Relaxed structures: Cmc21 Ag2GeS3(110) on I4/mmm Na4OI2(001)

1 cell of Ag2GeS3(110) on 2 of Na4OI2(001), with [1-10] along [1-10]; the film is strained by +1.2% and −4.6% in the plane and +2.2% along its normal. The learned potential PET-MAD placed the film on the substrate, for up to three pairs of terminations. DFT then relaxed up to 6 Å on each side of the interface, with the rest of the substrate held and the rest of the film rigid, and the same atoms of each slab alone.

The interface (16 Ag, 8 Ge, 12 I, 24 Na, 6 O and 24 S atoms), relaxed in r2SCAN+rVV10:
90
Lattice="4.6013 4.6013 0 -4.6013 4.6013 0 0 0 60.48" pbc="T T F"
I 2.298 2.3 7.144
I 2.298 6.901 7.144
Na -4.6 4.6 7.341
Na 0.001 4.6 7.341
Na -0.006 2.302 9.571
O -4.597 4.604 9.576
Na -2.294 4.606 9.568
O 0.004 4.604 9.576
Na 2.307 4.606 9.568
Na -0.006 6.904 9.571
Na 0 0 11.822
Na 0 4.601 11.822
I -2.301 2.301 11.969
I 2.301 2.301 11.969
I 0 0 15.039
I 0 4.601 15.039
Na -2.301 2.301 15.186
Na 2.301 2.301 15.186
O -2.301 2.301 17.442
Na 0 2.301 17.442
O 2.301 2.301 17.442
Na -2.301 4.601 17.442
Na 2.301 4.601 17.442
Na 0 6.902 17.442
Na -2.301 2.301 19.698
Na 2.301 2.301 19.698
I 0 0 19.845
I 0 4.601 19.845
I -2.301 2.301 22.915
I 2.301 2.301 22.915
Na 0 0 23.063
Na 0 4.601 23.063
Na -0.023 2.304 25.336
Na -2.305 4.573 25.331
O 0.003 4.608 25.311
Na 2.299 4.629 25.331
O 4.593 4.606 25.323
Na 0.023 6.908 25.339
Na 0.009 4.597 27.563
Na 4.571 4.603 27.597
I -2.29 2.352 27.686
I -2.316 6.811 27.912
S 0.435 4.643 30.285
S 4.226 4.439 30.394
Ge 2.267 3.571 30.651
Ag 0.973 7.007 30.952
S -2.466 6.627 32.168
Ag -0.573 5.016 32.571
Ag -0.165 1.026 32.661
S -1.896 2.821 32.747
Ag 2.222 3.362 34.272
Ge 1.666 7.09 34.629
S 0.58 5.217 34.746
S 0.07 8.808 34.757
S -1.568 2.566 36.447
S 2.004 2.126 36.515
Ge 0.163 0.989 36.574
Ag -0.825 4.979 36.855
S 4.452 4.485 38.417
Ag -2.827 2.894 38.64
Ag 2.161 3.33 38.707
S 0.571 5.248 38.911
Ag 0.091 1.278 40.467
S -1.626 3.067 40.826
Ge -0.521 4.926 40.761
S -2.099 6.644 40.886
S 0.853 4.986 42.583
Ge 2.583 3.41 42.71
S 4.424 4.547 42.652
Ag 1.595 7.399 42.991
S 2.27 2.304 44.554
Ag -0.02 1.149 44.844
Ag -0.407 5.314 44.776
S -1.61 3.067 45.047
Ag 2.512 3.699 46.604
Ge -2.702 2.745 46.898
S -4.28 4.463 47.023
S 0.794 5.488 46.963
S -1.338 2.81 48.738
Ge 0.412 1.242 48.843
S 2.253 2.381 48.785
Ag -0.567 5.246 49.138
S 0.113 0.136 50.694
Ag -2.587 3.09 50.993
Ag 2.494 3.511 51.034
S 0.814 5.412 51.224
Ag 0.437 1.95 52.383
Ge -0.847 5.263 52.598
S -1.447 3.324 53.261
S -1.83 7.003 53.311

The strained slab of Cmc21 Ag2GeS3(110) alone (16 Ag, 8 Ge and 24 S atoms), relaxed in r2SCAN+rVV10:
48
Lattice="4.6013 4.6013 0 -4.6013 4.6013 0 0 0 38.4" pbc="T T F"
S 4.197 4.351 7.654
S 0.532 4.759 7.651
Ge 2.271 3.777 8.374
Ag 0.938 7.087 8.58
S -2.496 6.702 9.737
Ag -0.181 0.911 9.892
Ag -0.6 5.008 9.904
S -1.827 2.802 10.247
Ag 2.255 3.483 11.823
Ge 1.666 7.107 12.1
S 0.521 5.269 12.16
S 0.114 8.87 12.191
S -1.564 2.588 13.915
Ge 0.167 1.011 14.043
S 2.008 2.148 13.984
Ag -0.821 5.001 14.324
S 4.456 4.507 15.886
Ag -2.823 2.915 16.108
Ag 2.165 3.352 16.176
S 0.575 5.27 16.38
Ag 0.095 1.3 17.936
Ge -0.517 4.948 18.23
S -1.622 3.089 18.295
S -2.095 6.666 18.355
S 4.428 4.568 20.121
S 0.857 5.008 20.052
Ge 2.587 3.431 20.179
Ag 1.6 7.421 20.46
S 2.275 2.326 22.023
Ag -0.403 5.336 22.245
Ag -0.015 1.171 22.313
S -1.606 3.089 22.516
Ag 2.516 3.72 24.073
Ge -2.698 2.767 24.367
S 0.798 5.51 24.432
S -4.276 4.485 24.491
S -1.334 2.832 26.207
Ge 0.416 1.264 26.312
S 2.257 2.403 26.254
Ag -0.563 5.268 26.607
S 0.117 0.158 28.163
Ag -2.583 3.112 28.462
Ag 2.498 3.532 28.503
S 0.818 5.434 28.693
Ag 0.441 1.972 29.852
Ge -0.843 5.285 30.067
S -1.443 3.345 30.73
S -1.826 7.025 30.78
